Relaxed structures from a DFT study of an adlayer of CH on Al/Sc-terminated Al3Sc(111)

They can include metastable forms and reference structures, such as a clean host or a free molecule. Learned potentials proposed many of the starting structures, and made any amorphous part.

A slab (Al48C8H8Sc16), relaxed in rev-vdW-DF2 with the first 32 atoms held:
80
Lattice="11.5808 0 0 -5.7904 10.0292 0 0 0 22.5" pbc="T T F"
Sc 0 0 6
Al 2.895 0 6
Sc 5.79 0 6
Al 8.686 0 6
Al -1.448 2.507 6
Al 1.448 2.507 6
Al 4.343 2.507 6
Al 7.238 2.507 6
Sc -2.895 5.015 6
Al 0 5.015 6
Sc 2.895 5.015 6
Al 5.79 5.015 6
Al -4.343 7.522 6
Al -1.448 7.522 6
Al 1.448 7.522 6
Al 4.343 7.522 6
Al 1.448 0.836 8.364
Al 4.343 0.836 8.364
Al 7.238 0.836 8.364
Al 10.133 0.836 8.364
Sc 0 3.343 8.364
Al 2.895 3.343 8.364
Sc 5.79 3.343 8.364
Al 8.686 3.343 8.364
Al -1.448 5.85 8.364
Al 1.448 5.85 8.364
Al 4.343 5.85 8.364
Al 7.238 5.85 8.364
Sc -2.895 8.358 8.364
Al 0 8.358 8.364
Sc 2.895 8.358 8.364
Al 5.79 8.358 8.364
Al 1.462 4.168 10.68
Al 7.252 4.168 10.68
Sc -0.031 6.701 10.748
Sc 5.759 6.702 10.748
Al -1.49 9.18 10.675
Al 4.3 9.18 10.675
Al 0.065 1.695 10.78
Sc 2.983 1.668 10.762
Al 5.856 1.695 10.78
Sc 8.774 1.668 10.761
Al -1.427 4.235 10.837
Al 4.364 4.235 10.837
Al -2.939 6.705 10.77
Al 2.852 6.705 10.769
Al -4.37 9.211 10.763
Al 1.42 9.211 10.763
Al 1.628 2.312 13.086
Al 7.42 2.313 13.086
Al -1.02 2.83 13.101
Al 4.772 2.83 13.1
Al -1.766 7.575 13.115
Al 4.024 7.576 13.115
Sc 5.383 0.053 13.18
Sc 11.173 0.052 13.181
Sc 2.505 5.035 13.204
Sc 8.295 5.036 13.205
Al 1.085 7.557 13.19
Al 6.876 7.557 13.19
Al -3.19 9.784 13.301
Al 2.6 9.784 13.303
Al -0.334 5.333 13.48
Al 5.456 5.333 13.479
C 3.453 1.504 13.731
C 9.244 1.504 13.735
C 0.643 3.696 14.051
C 6.433 3.696 14.051
C -1.885 6.086 14.412
C 3.905 6.086 14.412
C -4.72 9.137 14.377
C 1.068 9.136 14.378
H 3.251 1.636 14.819
H 9.042 1.635 14.823
H 0.616 3.591 15.154
H 6.406 3.591 15.154
H -4.493 8.981 15.445
H 1.295 8.981 15.445
H -1.904 6.258 15.499
H 3.886 6.259 15.498

A slab (Al48C10H10Sc16), relaxed in rev-vdW-DF2 with the first 32 atoms held:
84
Lattice="11.5808 0 0 -5.7904 10.0292 0 0 0 22.5" pbc="T T F"
Sc 0 0 6
Al 2.895 0 6
Sc 5.79 0 6
Al 8.686 0 6
Al -1.448 2.507 6
Al 1.448 2.507 6
Al 4.343 2.507 6
Al 7.238 2.507 6
Sc -2.895 5.015 6
Al 0 5.015 6
Sc 2.895 5.015 6
Al 5.79 5.015 6
Al -4.343 7.522 6
Al -1.448 7.522 6
Al 1.448 7.522 6
Al 4.343 7.522 6
Al 1.448 0.836 8.364
Al 4.343 0.836 8.364
Al 7.238 0.836 8.364
Al 10.133 0.836 8.364
Sc 0 3.343 8.364
Al 2.895 3.343 8.364
Sc 5.79 3.343 8.364
Al 8.686 3.343 8.364
Al -1.448 5.85 8.364
Al 1.448 5.85 8.364
Al 4.343 5.85 8.364
Al 7.238 5.85 8.364
Sc -2.895 8.358 8.364
Al 0 8.358 8.364
Sc 2.895 8.358 8.364
Al 5.79 8.358 8.364
Al 4.401 4.197 10.562
Al 4.281 9.206 10.581
Al 5.822 1.659 10.715
Sc 8.683 1.681 10.664
Al -1.429 4.131 10.661
Al -2.968 6.645 10.718
Al 2.805 6.646 10.677
Al -1.535 9.205 10.675
Al 1.451 9.173 10.729
Al 1.421 4.2 10.817
Al -4.336 9.21 10.82
Al 0.004 1.64 10.855
Sc 2.938 1.765 10.952
Al 7.213 4.196 10.982
Sc -0.119 6.718 11.007
Sc 5.674 6.761 11
Al 8.165 0.361 13.142
Al 9.964 2.302 13.092
Sc 3.514 4.294 13.137
Al 3.585 7.141 13.073
Al -2.161 7.582 13.07
Sc -0.123 9.35 13.102
Al 5.039 2.116 13.196
Sc 5.115 9.556 13.185
Al -3.062 10.028 13.178
Sc -2.168 4.895 13.264
Al 0.738 5.08 13.344
Al 0.989 2.017 13.469
C 3.026 2.035 13.469
Al 6.591 5.468 13.471
C 5.519 7.192 13.477
C -0.264 7.04 13.68
Al 7.394 2.933 13.922
C 6.527 1.081 14.084
C -0.298 3.518 14.053
C 5.545 3.898 14.065
C 2.925 8.749 14.074
C 2.42 5.744 14.312
Al -4.499 8.05 14.312
C -3.356 6.454 14.365
C 1.084 0.008 14.451
H 5.116 6.786 14.454
Al 1.507 7.438 14.515
H 3.11 1.922 14.579
H -0.692 6.607 14.619
H 3.393 8.873 15.083
H 6.446 0.806 15.163
H -0.405 3.479 15.159
H 5.288 3.813 15.151
H 2.869 5.279 15.218
H -2.883 6.186 15.337
H 1.355 0.346 15.47

A slab (Al48C10H10Sc16), relaxed in rev-vdW-DF2 with the first 32 atoms held:
84
Lattice="11.5808 0 0 -5.7904 10.0292 0 0 0 22.5" pbc="T T F"
Sc 0 0 6
Al 2.895 0 6
Sc 5.79 0 6
Al 8.686 0 6
Al -1.448 2.507 6
Al 1.448 2.507 6
Al 4.343 2.507 6
Al 7.238 2.507 6
Sc -2.895 5.015 6
Al 0 5.015 6
Sc 2.895 5.015 6
Al 5.79 5.015 6
Al -4.343 7.522 6
Al -1.448 7.522 6
Al 1.448 7.522 6
Al 4.343 7.522 6
Al 1.448 0.836 8.364
Al 4.343 0.836 8.364
Al 7.238 0.836 8.364
Al 10.133 0.836 8.364
Sc 0 3.343 8.364
Al 2.895 3.343 8.364
Sc 5.79 3.343 8.364
Al 8.686 3.343 8.364
Al -1.448 5.85 8.364
Al 1.448 5.85 8.364
Al 4.343 5.85 8.364
Al 7.238 5.85 8.364
Sc -2.895 8.358 8.364
Al 0 8.358 8.364
Sc 2.895 8.358 8.364
Al 5.79 8.358 8.364
Al 4.375 4.209 10.583
Al 4.273 9.221 10.57
Al 5.857 1.645 10.728
Sc 8.722 1.695 10.748
Al -1.39 4.127 10.677
Al -2.955 6.643 10.734
Al 2.815 6.66 10.68
Al -4.335 9.163 10.725
Al -1.51 9.155 10.678
Al 0.016 1.641 10.824
Sc 2.918 1.664 10.769
Al 7.261 4.239 10.83
Al 1.482 4.208 10.879
Sc 5.656 6.783 10.911
Al 1.434 9.169 10.941
Sc -0.11 6.681 11.079
Al 4.607 2.712 12.801
Al 3.449 7.872 12.963
Sc 5.525 9.569 13.006
Sc 5.292 0.076 13.136
Sc 3.902 5.258 13.14
Al -2.139 7.537 13.137
Al 1.577 2.465 13.171
Al 7.14 2.791 13.181
Al -3.303 9.817 13.18
Al -1.082 2.195 13.337
Sc -1.998 4.75 13.341
Al 6.715 5.444 13.283
Al 0.999 5.222 13.439
C 5.382 7.122 13.406
C 3.335 1.503 13.617
C -0.444 6.62 13.558
Al 8.475 0.37 13.941
C 5.611 3.932 13.977
C 0.198 3.543 14.126
C 8.759 2.442 14.203
C 2.441 6.482 14.218
Al 1.009 7.832 14.194
C -3.38 6.295 14.335
H 4.986 6.777 14.407
Al 6.949 7.785 14.517
H -0.675 6.322 14.616
H 3.32 1.641 14.72
C -4.754 9.707 14.658
C 1 9.701 14.661
H 5.545 3.748 15.068
H 0.157 3.422 15.228
H 2.923 6.366 15.217
H 8.69 2.657 15.291
H -2.956 5.968 15.309
H 1.55 0.151 15.509
H 6.437 0.036 15.645

A slab (Al48C10H10Sc16), relaxed in rev-vdW-DF2 with the first 32 atoms held:
84
Lattice="11.5808 0 0 -5.7904 10.0292 0 0 0 22.5" pbc="T T F"
Sc 0 0 6
Al 2.895 0 6
Sc 5.79 0 6
Al 8.686 0 6
Al -1.448 2.507 6
Al 1.448 2.507 6
Al 4.343 2.507 6
Al 7.238 2.507 6
Sc -2.895 5.015 6
Al 0 5.015 6
Sc 2.895 5.015 6
Al 5.79 5.015 6
Al -4.343 7.522 6
Al -1.448 7.522 6
Al 1.448 7.522 6
Al 4.343 7.522 6
Al 1.448 0.836 8.364
Al 4.343 0.836 8.364
Al 7.238 0.836 8.364
Al 10.133 0.836 8.364
Sc 0 3.343 8.364
Al 2.895 3.343 8.364
Sc 5.79 3.343 8.364
Al 8.686 3.343 8.364
Al -1.448 5.85 8.364
Al 1.448 5.85 8.364
Al 4.343 5.85 8.364
Al 7.238 5.85 8.364
Sc -2.895 8.358 8.364
Al 0 8.358 8.364
Sc 2.895 8.358 8.364
Al 5.79 8.358 8.364
Al -1.414 4.158 10.553
Al 4.384 4.186 10.551
Al 2.801 6.644 10.665
Al -2.979 6.682 10.707
Al -1.526 9.205 10.722
Al 1.479 9.177 10.664
Al 4.259 9.212 10.687
Al 5.836 1.647 10.816
Sc 8.679 1.734 10.783
Al 1.442 4.219 10.828
Al 7.238 4.231 10.85
Al -4.344 9.198 10.818
Al -0.067 1.611 10.881
Sc 2.909 1.735 10.915
Sc -0.124 6.709 10.932
Sc 5.653 6.75 10.969
Al 1.129 2.517 13.063
Sc -2.087 4.785 13.1
Al 3.447 7.327 13.066
Al -2.122 7.54 13.057
Sc 0.087 9.219 13.089
Sc 3.654 4.354 13.167
Al 0.83 5.204 13.332
Al 6.592 5.392 13.339
Sc 5.412 9.536 13.313
Al -3.043 10.021 13.306
Al 4.971 1.943 13.361
Al 7.379 2.636 13.352
C 3.009 2.052 13.556
C -0.251 6.938 13.597
C 5.426 7.126 13.579
Al 10.032 2.148 13.66
C 5.715 3.754 13.98
C -0.226 3.633 14.058
C 6.552 0.96 14.227
C -3.315 6.237 14.244
C 2.501 5.875 14.277
H -0.759 6.526 14.507
H 5.012 6.608 14.487
Al 2.384 9.788 14.496
Al 7.077 7.745 14.554
C -4.428 9.635 14.647
C 9.876 0.556 14.739
H 2.844 1.986 14.659
Al 1.384 7.414 14.85
H 5.726 3.653 15.091
H -0.1 3.623 15.163
H 3.032 5.446 15.158
H -2.837 5.874 15.185
H 6.457 1.2 15.312
H 1.433 0.205 15.566
H 10.493 0.427 15.641

A slab (Al48C10H10Sc16), relaxed in rev-vdW-DF2 with the first 32 atoms held:
84
Lattice="11.5808 0 0 -5.7904 10.0292 0 0 0 22.5" pbc="T T F"
Sc 0 0 6
Al 2.895 0 6
Sc 5.79 0 6
Al 8.686 0 6
Al -1.448 2.507 6
Al 1.448 2.507 6
Al 4.343 2.507 6
Al 7.238 2.507 6
Sc -2.895 5.015 6
Al 0 5.015 6
Sc 2.895 5.015 6
Al 5.79 5.015 6
Al -4.343 7.522 6
Al -1.448 7.522 6
Al 1.448 7.522 6
Al 4.343 7.522 6
Al 1.448 0.836 8.364
Al 4.343 0.836 8.364
Al 7.238 0.836 8.364
Al 10.133 0.836 8.364
Sc 0 3.343 8.364
Al 2.895 3.343 8.364
Sc 5.79 3.343 8.364
Al 8.686 3.343 8.364
Al -1.448 5.85 8.364
Al 1.448 5.85 8.364
Al 4.343 5.85 8.364
Al 7.238 5.85 8.364
Sc -2.895 8.358 8.364
Al 0 8.358 8.364
Sc 2.895 8.358 8.364
Al 5.79 8.358 8.364
Al -1.392 4.179 10.626
Al 4.399 4.179 10.627
Al -1.523 9.192 10.627
Al 4.268 9.192 10.628
Al 0.063 1.606 10.728
Al 5.853 1.605 10.726
Al -2.98 6.642 10.71
Al 2.81 6.643 10.711
Sc 2.943 1.692 10.763
Sc 8.733 1.692 10.761
Al -4.376 9.172 10.827
Al 1.414 9.172 10.825
Al 1.466 4.219 10.855
Al 7.257 4.218 10.855
Sc -0.141 6.755 11.006
Sc 5.65 6.754 11.007
Al -1.076 2.588 12.833
Al 4.718 2.585 12.833
Al -2.278 7.68 13.026
Al 3.515 7.677 13.029
Al 1.522 2.641 13.155
Al 7.317 2.639 13.156
Sc -1.918 5.077 13.224
Sc 3.87 5.073 13.225
Sc -0.629 9.912 13.177
Sc 5.159 9.917 13.178
Al -3.507 9.947 13.3
Al 2.283 9.944 13.297
Al 0.956 5.33 13.367
Al 6.747 5.327 13.368
C -0.453 6.881 13.48
C 5.337 6.873 13.481
C 3.229 1.613 13.656
C 9.022 1.607 13.658
C 0.008 3.723 14.043
C 5.802 3.719 14.044
C -3.384 6.376 14.305
C 2.406 6.374 14.307
Al 1.047 7.793 14.415
Al 6.835 7.793 14.411
H -0.76 6.587 14.526
H 5.032 6.579 14.528
C -4.935 9.67 14.694
C 0.857 9.67 14.696
H 3.287 1.702 14.762
H 9.079 1.697 14.764
H -0.111 3.526 15.127
H 5.681 3.521 15.127
H -2.897 6.15 15.282
H 2.892 6.145 15.283
H 1.22 0.116 15.618
H 7.015 0.121 15.616

A slab (Al48C11H11Sc16), relaxed in rev-vdW-DF2 with the first 32 atoms held:
86
Lattice="11.5808 0 0 -5.7904 10.0292 0 0 0 22.5" pbc="T T F"
Sc 0 0 6
Al 2.895 0 6
Sc 5.79 0 6
Al 8.686 0 6
Al -1.448 2.507 6
Al 1.448 2.507 6
Al 4.343 2.507 6
Al 7.238 2.507 6
Sc -2.895 5.015 6
Al 0 5.015 6
Sc 2.895 5.015 6
Al 5.79 5.015 6
Al -4.343 7.522 6
Al -1.448 7.522 6
Al 1.448 7.522 6
Al 4.343 7.522 6
Al 1.448 0.836 8.364
Al 4.343 0.836 8.364
Al 7.238 0.836 8.364
Al 10.133 0.836 8.364
Sc 0 3.343 8.364
Al 2.895 3.343 8.364
Sc 5.79 3.343 8.364
Al 8.686 3.343 8.364
Al -1.448 5.85 8.364
Al 1.448 5.85 8.364
Al 4.343 5.85 8.364
Al 7.238 5.85 8.364
Sc -2.895 8.358 8.364
Al 0 8.358 8.364
Sc 2.895 8.358 8.364
Al 5.79 8.358 8.364
Al 4.388 4.187 10.523
Al 2.783 6.632 10.643
Al 4.294 9.233 10.59
Al 5.834 1.665 10.731
Sc 8.691 1.691 10.739
Al -1.461 4.143 10.681
Al -2.997 6.662 10.673
Al 1.447 9.172 10.717
Al -0.012 1.631 10.809
Al 1.432 4.172 10.761
Al -1.511 9.177 10.764
Sc 2.927 1.731 10.937
Al -4.324 9.182 10.855
Al 7.22 4.193 10.98
Sc -0.104 6.663 10.986
Sc 5.619 6.757 11.028
Al -2.08 7.389 13.046
Sc 3.522 4.212 13.071
Al 3.366 7.044 13.096
Al 5.059 1.996 13.233
Sc 0.077 9.118 13.236
Al -2.874 9.959 13.229
Al 8.121 0.537 13.296
Al 0.999 1.814 13.3
Al 0.733 4.912 13.306
Sc 4.844 9.454 13.289
C 3.056 1.959 13.367
Al 6.48 5.33 13.399
C 5.317 7.069 13.437
Sc -2.211 4.537 13.467
C -0.275 6.753 13.664
Al -4.535 7.955 13.702
C 2.553 8.657 13.974
C -0.089 3.288 14.131
C -3.437 6.343 14.143
C 5.445 3.824 14.176
C -4.713 9.899 14.198
C 6.398 0.956 14.299
C 2.397 5.596 14.3
H 2.95 2.051 14.478
H 5.155 6.749 14.502
Al 9.982 2.032 14.606
H -0.805 6.321 14.557
Al 1.375 7.191 14.741
Al 6.937 2.766 14.9
H 2.976 8.845 15.004
H 4.809 4.03 15.075
H 2.899 5.087 15.149
H 6.225 0.322 15.205
H 0.215 3.464 15.196
H -3.241 6.296 15.237
H 1.193 0.022 15.293
C 8.686 3.303 15.26
H 8.963 4.143 15.923

A slab (Al48C11H11Sc16), relaxed in rev-vdW-DF2 with the first 32 atoms held:
86
Lattice="11.5808 0 0 -5.7904 10.0292 0 0 0 22.5" pbc="T T F"
Sc 0 0 6
Al 2.895 0 6
Sc 5.79 0 6
Al 8.686 0 6
Al -1.448 2.507 6
Al 1.448 2.507 6
Al 4.343 2.507 6
Al 7.238 2.507 6
Sc -2.895 5.015 6
Al 0 5.015 6
Sc 2.895 5.015 6
Al 5.79 5.015 6
Al -4.343 7.522 6
Al -1.448 7.522 6
Al 1.448 7.522 6
Al 4.343 7.522 6
Al 1.448 0.836 8.364
Al 4.343 0.836 8.364
Al 7.238 0.836 8.364
Al 10.133 0.836 8.364
Sc 0 3.343 8.364
Al 2.895 3.343 8.364
Sc 5.79 3.343 8.364
Al 8.686 3.343 8.364
Al -1.448 5.85 8.364
Al 1.448 5.85 8.364
Al 4.343 5.85 8.364
Al 7.238 5.85 8.364
Sc -2.895 8.358 8.364
Al 0 8.358 8.364
Sc 2.895 8.358 8.364
Al 5.79 8.358 8.364
Al 4.362 4.135 10.636
Al -1.44 4.271 10.599
Al -1.537 9.23 10.57
Al 0.016 1.708 10.731
Al -2.945 6.727 10.673
Al 2.863 6.654 10.738
Al 4.3 9.139 10.687
Al 1.457 9.182 10.665
Sc 2.875 1.688 10.778
Sc 8.683 1.653 10.814
Al 5.733 1.641 10.928
Al 1.481 4.254 10.86
Sc -0.067 6.8 10.889
Al -4.421 9.19 10.864
Al 7.282 4.201 10.95
Sc 5.713 6.635 11.09
Al -1.351 2.873 12.813
Al -2.861 8.359 12.933
Sc -0.204 9.404 13.021
Sc 11.093 0.162 13.121
Al 2.566 9.731 13.102
Al 7.182 2.29 13.194
Al 1.237 2.807 13.179
Sc -1.859 5.582 13.16
Al 3.698 7.423 13.152
C -0.138 7.116 13.298
Sc 3.791 4.571 13.355
Al 0.947 5.421 13.403
C 9.069 1.491 13.51
Al 6.811 5.131 13.506
C 5.341 6.471 13.653
Al 4.443 1.855 13.761
C -0.301 3.998 14.008
H -0.94 7.216 14.085
C -2.04 9.832 14.121
C 5.855 3.383 14.193
C -3.385 6.703 14.262
C 2.495 6.19 14.421
C 2.722 2.593 14.492
Al 6.566 7.795 14.476
H 9.041 1.633 14.613
Al 1.303 7.714 14.585
C 1.202 9.632 14.629
H 5.007 6.089 14.654
Al 2.134 0.681 14.764
C -5.24 9.645 15.01
H -0.359 3.766 15.09
H -1.561 9.438 15.052
H -2.783 6.654 15.204
H 5.912 3.372 15.305
H 2.625 3.285 15.355
H 2.981 5.879 15.368
H 7.477 0.147 15.452
H 5.468 9.962 15.618

A slab (Al48C11H11Sc16), relaxed in rev-vdW-DF2 with the first 32 atoms held:
86
Lattice="11.5808 0 0 -5.7904 10.0292 0 0 0 22.5" pbc="T T F"
Sc 0 0 6
Al 2.895 0 6
Sc 5.79 0 6
Al 8.686 0 6
Al -1.448 2.507 6
Al 1.448 2.507 6
Al 4.343 2.507 6
Al 7.238 2.507 6
Sc -2.895 5.015 6
Al 0 5.015 6
Sc 2.895 5.015 6
Al 5.79 5.015 6
Al -4.343 7.522 6
Al -1.448 7.522 6
Al 1.448 7.522 6
Al 4.343 7.522 6
Al 1.448 0.836 8.364
Al 4.343 0.836 8.364
Al 7.238 0.836 8.364
Al 10.133 0.836 8.364
Sc 0 3.343 8.364
Al 2.895 3.343 8.364
Sc 5.79 3.343 8.364
Al 8.686 3.343 8.364
Al -1.448 5.85 8.364
Al 1.448 5.85 8.364
Al 4.343 5.85 8.364
Al 7.238 5.85 8.364
Sc -2.895 8.358 8.364
Al 0 8.358 8.364
Sc 2.895 8.358 8.364
Al 5.79 8.358 8.364
Al 4.362 4.135 10.636
Al -1.44 4.271 10.599
Al -1.538 9.23 10.569
Al 0.015 1.71 10.732
Al -2.946 6.728 10.672
Al 2.863 6.652 10.736
Al 4.299 9.139 10.688
Al 1.458 9.182 10.666
Sc 2.874 1.687 10.778
Sc 8.683 1.653 10.813
Al 5.734 1.641 10.928
Al 1.482 4.254 10.86
Sc -0.067 6.801 10.89
Al -4.422 9.192 10.862
Al 7.282 4.202 10.95
Sc 5.713 6.636 11.087
Al -1.354 2.877 12.816
Al -2.864 8.363 12.931
Sc -0.205 9.405 13.02
Sc 11.092 0.166 13.122
Al 3.696 7.425 13.146
Al 2.565 9.733 13.102
Al 7.182 2.292 13.196
Al 1.234 2.811 13.178
Sc -1.859 5.588 13.159
C -0.135 7.119 13.295
Sc 3.789 4.573 13.354
Al 0.948 5.425 13.405
C 9.068 1.493 13.512
Al 6.811 5.134 13.504
C 5.341 6.475 13.648
Al 4.444 1.857 13.762
C -0.304 4.003 14.009
H -0.93 7.218 14.09
C -2.041 9.834 14.119
C 5.854 3.387 14.191
C -3.385 6.707 14.26
C 2.496 6.192 14.422
C 2.72 2.597 14.49
Al 6.565 7.796 14.477
H 9.041 1.631 14.615
H 5.007 6.089 14.647
Al 1.306 7.718 14.585
C 1.2 9.636 14.629
Al 2.132 0.685 14.759
C -5.24 9.647 15.009
H -0.361 3.774 15.091
H -1.564 9.44 15.05
H -2.78 6.656 15.2
H 5.911 3.378 15.304
H 2.625 3.288 15.352
H 2.987 5.88 15.366
H 7.475 0.153 15.451
H 5.465 9.966 15.613
